Relaxed structures from a DFT study of HBr adsorbed on GaN(0001), with OH on three in four of the top Ga atoms and H2O on the rest

They can include metastable forms and reference structures, such as a clean host or a free molecule. Learned potentials proposed many of the starting structures, and made any amorphous part.

A slab (BrGa48H25N48O12), relaxed in r2SCAN+rVV10 with the first 57 atoms held:
134
Lattice="11.0056 0 0 -5.5028 9.5311 0 0 0 29" pbc="T T F"
H 1.828 0.011 5
H -0.904 1.588 5.001
H 1.827 3.166 5.001
H 7.331 3.188 5
H 4.599 4.765 5.001
H 7.33 6.343 5
H 1.828 6.365 5.001
H -0.904 7.942 5.001
H 1.827 9.52 5.001
N 7.339 0.003 6.021
N 4.586 1.588 5.954
N 10.085 1.588 6.021
N 1.836 3.18 6.021
N 7.339 3.174 6.02
N -0.917 4.766 5.954
N 4.582 4.765 6.021
N -3.667 6.357 6.02
N 1.836 6.351 6.021
N -0.921 7.942 6.021
N 4.586 7.942 5.954
N -3.667 9.528 6.02
Ga 3.708 0.068 6.604
Ga 0.917 1.588 6.64
Ga 6.341 1.589 6.604
Ga 3.708 3.109 6.604
Ga -1.795 3.245 6.604
Ga 0.839 4.766 6.604
Ga 6.42 4.765 6.64
Ga -1.795 6.286 6.604
Ga 3.708 6.422 6.604
Ga 0.917 7.942 6.64
Ga 6.342 7.943 6.604
Ga 3.708 9.463 6.603
N 3.668 0 8.56
N 9.171 0 8.56
N 0.917 1.589 8.56
N 6.42 1.589 8.56
N -1.834 3.177 8.56
N 3.668 3.177 8.56
N 0.917 4.766 8.56
N 6.42 4.766 8.56
N -1.834 6.354 8.56
N 3.668 6.354 8.56
N -4.586 7.943 8.56
N 0.917 7.943 8.56
Ga 1.834 0 9.198
Ga 7.337 0 9.198
Ga -0.917 1.589 9.198
Ga 4.586 1.589 9.198
Ga 1.834 3.177 9.198
Ga 7.337 3.177 9.198
Ga -0.917 4.766 9.198
Ga 4.586 4.766 9.198
Ga -3.668 6.354 9.198
Ga 1.834 6.354 9.198
Ga -0.917 7.943 9.198
Ga 4.586 7.943 9.198
N -0.913 1.598 11.126
N 4.589 1.594 11.147
N 1.84 3.169 11.139
N 7.329 3.164 11.138
N -0.916 4.771 11.142
N 4.583 4.778 11.144
N -3.659 6.343 11.139
N -0.911 7.946 11.144
N 4.583 7.942 11.144
N -3.674 9.524 11.129
N 1.828 9.528 11.148
N 1.828 6.362 11.153
Ga 3.662 0.004 11.782
Ga 9.173 0.016 11.772
Ga 0.915 1.578 11.778
Ga 6.417 1.58 11.822
Ga 3.677 3.184 11.789
Ga 9.166 3.182 11.78
Ga 0.918 4.756 11.776
Ga 6.422 4.753 11.781
Ga -1.823 6.361 11.798
Ga 3.661 6.362 11.797
Ga 6.424 7.932 11.769
Ga 0.911 7.951 11.822
N 3.647 0.009 13.701
N 9.194 0.03 13.696
N 0.921 1.569 13.707
N 3.681 3.206 13.741
N 9.161 3.186 13.704
N 0.928 4.741 13.721
N 6.421 4.746 13.709
N 6.428 7.909 13.713
N 6.412 1.566 13.788
N -1.82 6.362 13.758
N 3.651 6.381 13.775
N 0.908 7.947 13.787
Ga 1.841 3.147 14.301
Ga 1.808 6.345 14.349
Ga 7.347 6.327 14.301
Ga 4.599 7.978 14.301
Ga -0.909 1.618 14.371
Ga 4.562 1.582 14.381
Ga 7.346 3.162 14.403
Ga -0.923 4.745 14.359
Ga 4.604 4.785 14.373
Ga -0.94 7.981 14.429
Ga -3.668 9.518 14.372
Ga 1.876 9.527 14.425
O 4.243 1.696 16.198
O -0.643 1.89 16.164
O 1.994 2.85 16.206
O 7.598 3.267 16.205
O -0.735 4.901 16.188
O 4.934 4.977 16.18
O 1.604 5.995 16.218
O 7.19 6.132 16.234
O 4.723 8.246 16.199
O -1.236 8.353 16.184
O -3.934 9.388 16.189
O 2.434 9.434 16.163
H 0.721 5.482 16.34
H 2.89 2.319 16.356
H 6.265 5.686 16.378
H 5.593 8.742 16.397
H 3.893 8.796 16.416
H 1.23 2.312 16.514
H 4.281 0.789 16.558
H 9.515 1.872 16.633
H -0.825 4.023 16.588
H -3.163 5.478 16.555
H -3.19 8.892 16.571
H 6.815 3.009 16.707
H 4.189 5.21 16.744
H -0.647 7.99 16.878
H 1.829 9.137 16.882
H 1.544 6.719 16.962
Br 0.99 7.869 18.466

A slab (BrGa48H25N48O12), relaxed in r2SCAN+rVV10 with the first 57 atoms held:
134
Lattice="11.0056 0 0 -5.5028 9.5311 0 0 0 29" pbc="T T F"
H 1.828 0.011 5
H -0.904 1.588 5.001
H 1.827 3.166 5.001
H 7.331 3.188 5
H 4.599 4.765 5.001
H 7.33 6.343 5
H 1.828 6.365 5.001
H -0.904 7.942 5.001
H 1.827 9.52 5.001
N 7.339 0.003 6.021
N 4.586 1.588 5.954
N 10.085 1.588 6.021
N 1.836 3.18 6.021
N 7.339 3.174 6.02
N -0.917 4.766 5.954
N 4.582 4.765 6.021
N -3.667 6.357 6.02
N 1.836 6.351 6.021
N -0.921 7.942 6.021
N 4.586 7.942 5.954
N -3.667 9.528 6.02
Ga 3.708 0.068 6.604
Ga 0.917 1.588 6.64
Ga 6.341 1.589 6.604
Ga 3.708 3.109 6.604
Ga -1.795 3.245 6.604
Ga 0.839 4.766 6.604
Ga 6.42 4.765 6.64
Ga -1.795 6.286 6.604
Ga 3.708 6.422 6.604
Ga 0.917 7.942 6.64
Ga 6.342 7.943 6.604
Ga 3.708 9.463 6.603
N 3.668 0 8.56
N 9.171 0 8.56
N 0.917 1.589 8.56
N 6.42 1.589 8.56
N -1.834 3.177 8.56
N 3.668 3.177 8.56
N 0.917 4.766 8.56
N 6.42 4.766 8.56
N -1.834 6.354 8.56
N 3.668 6.354 8.56
N -4.586 7.943 8.56
N 0.917 7.943 8.56
Ga 1.834 0 9.198
Ga 7.337 0 9.198
Ga -0.917 1.589 9.198
Ga 4.586 1.589 9.198
Ga 1.834 3.177 9.198
Ga 7.337 3.177 9.198
Ga -0.917 4.766 9.198
Ga 4.586 4.766 9.198
Ga -3.668 6.354 9.198
Ga 1.834 6.354 9.198
Ga -0.917 7.943 9.198
Ga 4.586 7.943 9.198
N -0.913 1.602 11.133
N 1.837 3.174 11.146
N 7.335 3.163 11.142
N -0.915 4.775 11.143
N 4.588 4.769 11.142
N 7.34 6.341 11.133
N 1.828 6.353 11.144
N -0.911 7.943 11.143
N 4.584 7.954 11.136
N -3.669 9.525 11.131
N 1.826 9.526 11.149
N 4.587 1.591 11.153
Ga 9.168 0.022 11.773
Ga 0.918 1.577 11.779
Ga 6.418 1.58 11.819
Ga -1.833 3.191 11.792
Ga 3.673 3.18 11.785
Ga 0.913 4.763 11.797
Ga 6.43 4.752 11.783
Ga -1.835 6.36 11.798
Ga 3.665 6.367 11.766
Ga 0.915 7.937 11.817
Ga 6.424 7.93 11.767
Ga -1.837 9.527 11.787
N 9.18 0.042 13.709
N 0.929 1.568 13.713
N -1.835 3.205 13.723
N 6.427 4.735 13.716
N -1.847 6.366 13.737
N 3.676 6.383 13.709
N 6.42 7.915 13.702
N -1.848 9.529 13.721
N 6.41 1.563 13.788
N 3.676 3.2 13.756
N 0.919 4.748 13.754
N 0.918 7.92 13.768
Ga 1.83 3.158 14.307
Ga 4.606 4.796 14.287
Ga 4.594 7.979 14.27
Ga -0.905 1.631 14.366
Ga 4.565 1.574 14.376
Ga 7.353 3.158 14.408
Ga -0.932 4.783 14.407
Ga 1.848 6.336 14.398
Ga 7.331 6.336 14.374
Ga -0.933 7.948 14.397
Ga -3.675 9.503 14.366
Ga 1.857 9.506 14.405
O 4.218 1.638 16.204
O -0.633 1.877 16.164
O 1.965 2.78 16.23
O 7.581 3.198 16.219
O 4.694 5.075 16.199
O -0.877 5.203 16.187
O 2.269 6.149 16.177
O 7.008 6.26 16.2
O -1 8.199 16.213
O 4.65 8.24 16.189
O -3.972 9.4 16.19
O 2.243 9.38 16.202
H 2.859 2.227 16.355
H 5.553 5.607 16.377
H 3.81 8.74 16.425
H 5.492 8.768 16.391
H 1.175 2.224 16.457
H 3.865 5.572 16.457
H 4.272 0.74 16.573
H 9.537 2.125 16.588
H 7.599 5.595 16.587
H -3.363 8.754 16.575
H 6.873 2.754 16.699
H 1.519 5.916 16.739
H -0.99 7.335 16.652
H 1.555 8.912 16.691
H -0.827 4.443 16.777
H 1.736 3.831 17.86
Br 1.226 4.461 19.047

A slab (BrGa48H25N48O12), relaxed in r2SCAN+rVV10 with the first 57 atoms held:
134
Lattice="11.0056 0 0 -5.5028 9.5311 0 0 0 29" pbc="T T F"
H 1.828 0.011 5
H -0.904 1.588 5.001
H 1.827 3.166 5.001
H 7.331 3.188 5
H 4.599 4.765 5.001
H 7.33 6.343 5
H 1.828 6.365 5.001
H -0.904 7.942 5.001
H 1.827 9.52 5.001
N 7.339 0.003 6.021
N 4.586 1.588 5.954
N 10.085 1.588 6.021
N 1.836 3.18 6.021
N 7.339 3.174 6.02
N -0.917 4.766 5.954
N 4.582 4.765 6.021
N -3.667 6.357 6.02
N 1.836 6.351 6.021
N -0.921 7.942 6.021
N 4.586 7.942 5.954
N -3.667 9.528 6.02
Ga 3.708 0.068 6.604
Ga 0.917 1.588 6.64
Ga 6.341 1.589 6.604
Ga 3.708 3.109 6.604
Ga -1.795 3.245 6.604
Ga 0.839 4.766 6.604
Ga 6.42 4.765 6.64
Ga -1.795 6.286 6.604
Ga 3.708 6.422 6.604
Ga 0.917 7.942 6.64
Ga 6.342 7.943 6.604
Ga 3.708 9.463 6.603
N 3.668 0 8.56
N 9.171 0 8.56
N 0.917 1.589 8.56
N 6.42 1.589 8.56
N -1.834 3.177 8.56
N 3.668 3.177 8.56
N 0.917 4.766 8.56
N 6.42 4.766 8.56
N -1.834 6.354 8.56
N 3.668 6.354 8.56
N -4.586 7.943 8.56
N 0.917 7.943 8.56
Ga 1.834 0 9.198
Ga 7.337 0 9.198
Ga -0.917 1.589 9.198
Ga 4.586 1.589 9.198
Ga 1.834 3.177 9.198
Ga 7.337 3.177 9.198
Ga -0.917 4.766 9.198
Ga 4.586 4.766 9.198
Ga -3.668 6.354 9.198
Ga 1.834 6.354 9.198
Ga -0.917 7.943 9.198
Ga 4.586 7.943 9.198
N -0.912 1.601 11.132
N 1.836 3.173 11.143
N 7.336 3.164 11.145
N -0.917 4.775 11.14
N 4.586 4.769 11.143
N 7.338 6.34 11.133
N 1.828 6.357 11.142
N -0.912 7.941 11.144
N 4.584 7.955 11.135
N -3.667 9.525 11.129
N 4.59 1.592 11.155
N 1.822 9.53 11.152
Ga 9.167 0.021 11.772
Ga 0.919 1.575 11.777
Ga 6.418 1.585 11.83
Ga -1.83 3.19 11.79
Ga 3.67 3.178 11.787
Ga 0.913 4.765 11.786
Ga 6.427 4.753 11.784
Ga -1.838 6.358 11.801
Ga 3.664 6.369 11.765
Ga -4.58 7.931 11.766
Ga 0.914 7.939 11.818
Ga -1.835 9.528 11.789
N 9.177 0.04 13.707
N 0.932 1.565 13.707
N -1.825 3.201 13.722
N 6.42 4.734 13.718
N 0.921 4.756 13.731
N -1.855 6.359 13.744
N 3.675 6.388 13.71
N 6.422 7.92 13.697
N -1.844 9.527 13.719
N 6.412 1.577 13.81
N 3.668 3.198 13.755
N 0.917 7.924 13.771
Ga 1.821 3.164 14.304
Ga 4.596 4.793 14.283
Ga 4.597 7.982 14.266
Ga -0.899 1.622 14.36
Ga 4.555 1.578 14.396
Ga 7.364 3.17 14.407
Ga -0.916 4.781 14.399
Ga 1.847 6.336 14.389
Ga 7.317 6.34 14.382
Ga -0.937 7.945 14.396
Ga -3.67 9.506 14.37
Ga 1.856 9.509 14.409
O 4.176 1.61 16.205
O -0.619 1.794 16.169
O 1.839 2.862 16.224
O 7.706 3.363 16.207
O -0.69 5.071 16.197
O 4.577 5.06 16.2
O 2.181 6.083 16.187
O 6.974 6.237 16.199
O -1.024 8.182 16.212
O 4.663 8.232 16.187
O -3.966 9.355 16.19
O 2.254 9.393 16.204
H 2.642 2.28 16.416
H 0.984 2.385 16.444
H 3.693 5.512 16.414
H 5.375 5.638 16.41
H 5.526 8.741 16.38
H 3.845 8.758 16.427
H 4.219 0.7 16.545
H 7.388 5.413 16.511
H 9.586 2.145 16.585
H 1.434 5.625 16.603
H -0.953 7.321 16.65
H -3.343 8.711 16.558
H -1.304 4.535 16.711
H 1.56 8.955 16.711
H 7.056 2.962 16.799
Br 5.498 2.446 18.758
H 6.251 2.682 19.945

A slab (BrGa48H25N48O12), relaxed in r2SCAN+rVV10 with the first 57 atoms held:
134
Lattice="11.0056 0 0 -5.5028 9.5311 0 0 0 29" pbc="T T F"
H 1.828 0.011 5
H -0.904 1.588 5.001
H 1.827 3.166 5.001
H 7.331 3.188 5
H 4.599 4.765 5.001
H 7.33 6.343 5
H 1.828 6.365 5.001
H -0.904 7.942 5.001
H 1.827 9.52 5.001
N 7.339 0.003 6.021
N 4.586 1.588 5.954
N 10.085 1.588 6.021
N 1.836 3.18 6.021
N 7.339 3.174 6.02
N -0.917 4.766 5.954
N 4.582 4.765 6.021
N -3.667 6.357 6.02
N 1.836 6.351 6.021
N -0.921 7.942 6.021
N 4.586 7.942 5.954
N -3.667 9.528 6.02
Ga 3.708 0.068 6.604
Ga 0.917 1.588 6.64
Ga 6.341 1.589 6.604
Ga 3.708 3.109 6.604
Ga -1.795 3.245 6.604
Ga 0.839 4.766 6.604
Ga 6.42 4.765 6.64
Ga -1.795 6.286 6.604
Ga 3.708 6.422 6.604
Ga 0.917 7.942 6.64
Ga 6.342 7.943 6.604
Ga 3.708 9.463 6.603
N 3.668 0 8.56
N 9.171 0 8.56
N 0.917 1.589 8.56
N 6.42 1.589 8.56
N -1.834 3.177 8.56
N 3.668 3.177 8.56
N 0.917 4.766 8.56
N 6.42 4.766 8.56
N -1.834 6.354 8.56
N 3.668 6.354 8.56
N -4.586 7.943 8.56
N 0.917 7.943 8.56
Ga 1.834 0 9.198
Ga 7.337 0 9.198
Ga -0.917 1.589 9.198
Ga 4.586 1.589 9.198
Ga 1.834 3.177 9.198
Ga 7.337 3.177 9.198
Ga -0.917 4.766 9.198
Ga 4.586 4.766 9.198
Ga -3.668 6.354 9.198
Ga 1.834 6.354 9.198
Ga -0.917 7.943 9.198
Ga 4.586 7.943 9.198
N -0.909 1.601 11.129
N 1.832 3.175 11.141
N 7.333 3.162 11.142
N -0.917 4.768 11.139
N 4.585 4.771 11.136
N 7.334 6.34 11.129
N 1.826 6.36 11.146
N 4.588 7.952 11.131
N -3.66 9.527 11.136
N 4.588 1.589 11.159
N -0.911 7.945 11.156
N 1.825 9.53 11.152
Ga 3.668 0.003 11.807
Ga 9.174 0.019 11.765
Ga 0.92 1.577 11.784
Ga 6.417 1.584 11.831
Ga -1.836 3.182 11.789
Ga 3.668 3.183 11.781
Ga 0.912 4.765 11.789
Ga 6.423 4.751 11.781
Ga -1.843 6.35 11.781
Ga 3.667 6.367 11.766
Ga -4.578 7.934 11.769
Ga 0.922 7.944 11.822
N 9.192 0.033 13.687
N 0.935 1.567 13.714
N -1.84 3.188 13.722
N 3.661 3.206 13.731
N 6.414 4.734 13.709
N 0.911 4.759 13.74
N -1.858 6.346 13.719
N 3.674 6.386 13.705
N 6.43 7.923 13.698
N 6.412 1.573 13.805
N 0.925 7.936 13.797
N -1.833 9.53 13.772
Ga 1.823 3.165 14.313
Ga 4.594 4.788 14.298
Ga -0.932 7.924 14.322
Ga 4.603 7.976 14.272
Ga 7.388 -0.001 14.421
Ga -0.901 1.611 14.371
Ga 4.567 1.609 14.416
Ga 7.348 3.17 14.415
Ga -0.93 4.759 14.371
Ga 1.855 6.332 14.399
Ga 7.311 6.334 14.374
Ga -3.679 9.509 14.399
O -0.588 1.858 16.155
O 4.214 1.92 16.183
O 1.901 2.925 16.22
O 7.588 3.382 16.223
O -0.828 5.093 16.192
O 4.602 5.106 16.198
O 2.221 6.122 16.185
O 6.985 6.24 16.188
O -1.159 7.627 16.197
O 4.649 8.227 16.179
O -3.963 9.372 16.21
O 2.439 9.517 16.165
H 2.796 2.431 16.403
H 3.726 5.566 16.419
H 5.408 5.681 16.393
H -1.083 6.63 16.399
H 5.498 8.734 16.391
H 3.807 8.774 16.387
H 1.109 2.395 16.496
H 7.36 5.397 16.502
H -3.384 8.714 16.618
H 9.595 1.9 16.658
H -1.318 4.439 16.705
H 1.506 5.711 16.686
H 6.939 2.919 16.766
H 4.581 1.31 16.863
H -0.708 8.198 16.922
H 1.755 9.444 16.868
Br 0.057 9.454 18.259

A slab (BrGa48H25N48O12), relaxed in r2SCAN+rVV10 with the first 57 atoms held:
134
Lattice="11.0056 0 0 -5.5028 9.5311 0 0 0 29" pbc="T T F"
H 1.828 0.011 5
H -0.904 1.588 5.001
H 1.827 3.166 5.001
H 7.331 3.188 5
H 4.599 4.765 5.001
H 7.33 6.343 5
H 1.828 6.365 5.001
H -0.904 7.942 5.001
H 1.827 9.52 5.001
N 7.339 0.003 6.021
N 4.586 1.588 5.954
N 10.085 1.588 6.021
N 1.836 3.18 6.021
N 7.339 3.174 6.02
N -0.917 4.766 5.954
N 4.582 4.765 6.021
N -3.667 6.357 6.02
N 1.836 6.351 6.021
N -0.921 7.942 6.021
N 4.586 7.942 5.954
N -3.667 9.528 6.02
Ga 3.708 0.068 6.604
Ga 0.917 1.588 6.64
Ga 6.341 1.589 6.604
Ga 3.708 3.109 6.604
Ga -1.795 3.245 6.604
Ga 0.839 4.766 6.604
Ga 6.42 4.765 6.64
Ga -1.795 6.286 6.604
Ga 3.708 6.422 6.604
Ga 0.917 7.942 6.64
Ga 6.342 7.943 6.604
Ga 3.708 9.463 6.603
N 3.668 0 8.56
N 9.171 0 8.56
N 0.917 1.589 8.56
N 6.42 1.589 8.56
N -1.834 3.177 8.56
N 3.668 3.177 8.56
N 0.917 4.766 8.56
N 6.42 4.766 8.56
N -1.834 6.354 8.56
N 3.668 6.354 8.56
N -4.586 7.943 8.56
N 0.917 7.943 8.56
Ga 1.834 0 9.198
Ga 7.337 0 9.198
Ga -0.917 1.589 9.198
Ga 4.586 1.589 9.198
Ga 1.834 3.177 9.198
Ga 7.337 3.177 9.198
Ga -0.917 4.766 9.198
Ga 4.586 4.766 9.198
Ga -3.668 6.354 9.198
Ga 1.834 6.354 9.198
Ga -0.917 7.943 9.198
Ga 4.586 7.943 9.198
N -0.913 1.603 11.132
N 1.835 3.173 11.143
N 7.335 3.163 11.142
N -0.916 4.775 11.141
N 4.587 4.77 11.142
N 7.34 6.341 11.133
N 1.828 6.356 11.143
N -0.912 7.942 11.145
N 4.585 7.955 11.136
N -3.668 9.526 11.132
N 1.825 9.526 11.15
N 4.588 1.59 11.152
Ga 9.168 0.022 11.771
Ga 0.917 1.578 11.778
Ga 6.418 1.581 11.822
Ga -1.833 3.192 11.791
Ga 3.671 3.177 11.782
Ga 0.913 4.764 11.791
Ga 6.429 4.753 11.782
Ga -1.836 6.358 11.803
Ga 3.664 6.368 11.765
Ga -4.579 7.931 11.767
Ga 0.915 7.938 11.82
Ga -1.836 9.528 11.79
N 9.181 0.041 13.705
N 0.927 1.57 13.711
N -1.834 3.206 13.722
N 3.671 3.195 13.747
N 6.424 4.735 13.714
N 0.921 4.753 13.741
N -1.85 6.362 13.745
N 3.677 6.387 13.712
N 6.424 7.918 13.701
N -1.847 9.529 13.724
N 6.411 1.565 13.793
N 0.918 7.92 13.774
Ga 1.826 3.161 14.305
Ga 4.6 4.788 14.275
Ga 4.598 7.98 14.264
Ga -0.905 1.631 14.363
Ga 4.562 1.577 14.39
Ga 7.354 3.162 14.405
Ga -0.924 4.781 14.406
Ga 1.85 6.333 14.398
Ga 7.325 6.335 14.381
Ga -0.936 7.947 14.401
Ga -3.673 9.509 14.365
Ga 1.858 9.507 14.402
O 4.227 1.656 16.208
O -0.661 1.857 16.169
O 1.923 2.86 16.224
O 7.603 3.236 16.217
O 4.634 5.026 16.188
O -0.782 5.128 16.201
O 2.228 6.113 16.188
O 6.963 6.272 16.198
O -1.027 8.185 16.215
O 4.67 8.295 16.191
O -3.998 9.4 16.189
O 2.28 9.381 16.196
H 5.542 8.831 16.347
H 2.773 2.313 16.397
H 3.777 5.487 16.445
H 5.462 5.573 16.396
H 3.825 8.82 16.388
H 1.119 2.35 16.494
H 4.28 0.764 16.586
H 9.496 2.09 16.577
H 7.512 5.585 16.604
H -3.393 8.754 16.584
H 6.88 2.839 16.716
H -1 4.358 16.736
H 1.481 5.711 16.652
H -0.98 7.326 16.66
H 1.625 8.889 16.706
H 4.734 7.35 17.958
Br 4.673 6.75 19.256

A slab (BrGa48H25N48O12), relaxed in r2SCAN+rVV10 with the first 57 atoms held:
134
Lattice="11.0056 0 0 -5.5028 9.5311 0 0 0 29" pbc="T T F"
H 1.828 0.011 5
H -0.904 1.588 5.001
H 1.827 3.166 5.001
H 7.331 3.188 5
H 4.599 4.765 5.001
H 7.33 6.343 5
H 1.828 6.365 5.001
H -0.904 7.942 5.001
H 1.827 9.52 5.001
N 7.339 0.003 6.021
N 4.586 1.588 5.954
N 10.085 1.588 6.021
N 1.836 3.18 6.021
N 7.339 3.174 6.02
N -0.917 4.766 5.954
N 4.582 4.765 6.021
N -3.667 6.357 6.02
N 1.836 6.351 6.021
N -0.921 7.942 6.021
N 4.586 7.942 5.954
N -3.667 9.528 6.02
Ga 3.708 0.068 6.604
Ga 0.917 1.588 6.64
Ga 6.341 1.589 6.604
Ga 3.708 3.109 6.604
Ga -1.795 3.245 6.604
Ga 0.839 4.766 6.604
Ga 6.42 4.765 6.64
Ga -1.795 6.286 6.604
Ga 3.708 6.422 6.604
Ga 0.917 7.942 6.64
Ga 6.342 7.943 6.604
Ga 3.708 9.463 6.603
N 3.668 0 8.56
N 9.171 0 8.56
N 0.917 1.589 8.56
N 6.42 1.589 8.56
N -1.834 3.177 8.56
N 3.668 3.177 8.56
N 0.917 4.766 8.56
N 6.42 4.766 8.56
N -1.834 6.354 8.56
N 3.668 6.354 8.56
N -4.586 7.943 8.56
N 0.917 7.943 8.56
Ga 1.834 0 9.198
Ga 7.337 0 9.198
Ga -0.917 1.589 9.198
Ga 4.586 1.589 9.198
Ga 1.834 3.177 9.198
Ga 7.337 3.177 9.198
Ga -0.917 4.766 9.198
Ga 4.586 4.766 9.198
Ga -3.668 6.354 9.198
Ga 1.834 6.354 9.198
Ga -0.917 7.943 9.198
Ga 4.586 7.943 9.198
N -0.914 1.604 11.134
N 1.837 3.173 11.144
N 7.336 3.164 11.143
N -0.917 4.773 11.144
N 4.587 4.77 11.141
N 7.341 6.342 11.133
N 1.828 6.355 11.142
N -0.912 7.942 11.145
N 4.585 7.955 11.136
N -3.668 9.526 11.131
N 1.826 9.525 11.147
N 4.588 1.591 11.151
Ga 9.169 0.022 11.771
Ga 0.918 1.577 11.779
Ga 6.418 1.579 11.817
Ga -1.834 3.191 11.797
Ga 3.672 3.179 11.784
Ga 0.914 4.763 11.79
Ga 6.428 4.755 11.78
Ga -1.835 6.358 11.803
Ga 3.664 6.368 11.764
Ga -4.579 7.932 11.767
Ga 0.915 7.938 11.817
Ga -1.836 9.528 11.79
N 9.181 0.041 13.706
N 0.929 1.569 13.712
N -1.837 3.204 13.737
N 6.422 4.74 13.71
N 0.922 4.75 13.739
N -1.847 6.361 13.746
N 3.676 6.387 13.709
N 6.425 7.919 13.699
N -1.846 9.53 13.724
N 6.411 1.562 13.782
N 3.675 3.198 13.751
N 0.918 7.921 13.768
Ga 1.83 3.16 14.303
Ga 4.601 4.794 14.283
Ga 4.598 7.98 14.264
Ga -0.904 1.625 14.366
Ga 4.566 1.577 14.386
Ga 7.343 3.161 14.397
Ga -0.92 4.782 14.408
Ga 1.849 6.335 14.392
Ga 7.326 6.337 14.377
Ga -0.933 7.948 14.4
Ga -3.673 9.508 14.371
Ga 1.858 9.507 14.401
O 4.259 1.659 16.21
O -0.608 1.836 16.166
O 1.925 2.846 16.224
O 7.467 3.221 16.223
O -0.765 5.148 16.198
O 4.642 5.074 16.197
O 2.207 6.114 16.186
O 6.981 6.263 16.199
O -1.011 8.176 16.217
O 4.668 8.234 16.184
O -3.959 9.379 16.194
O 2.259 9.373 16.197
H 2.773 2.306 16.395
H 3.788 5.546 16.436
H 5.478 5.626 16.383
H 3.836 8.745 16.419
H 5.522 8.752 16.381
H 1.118 2.326 16.478
H 4.297 0.762 16.58
H 6.716 2.776 16.636
H 7.509 5.547 16.585
H 1.447 5.704 16.622
H -0.966 7.308 16.646
H -3.334 8.738 16.564
H 9.58 1.999 16.654
H 1.578 8.898 16.689
H -0.928 4.389 16.77
Br 8.674 3.47 18.93
H -1.639 3.539 20.172
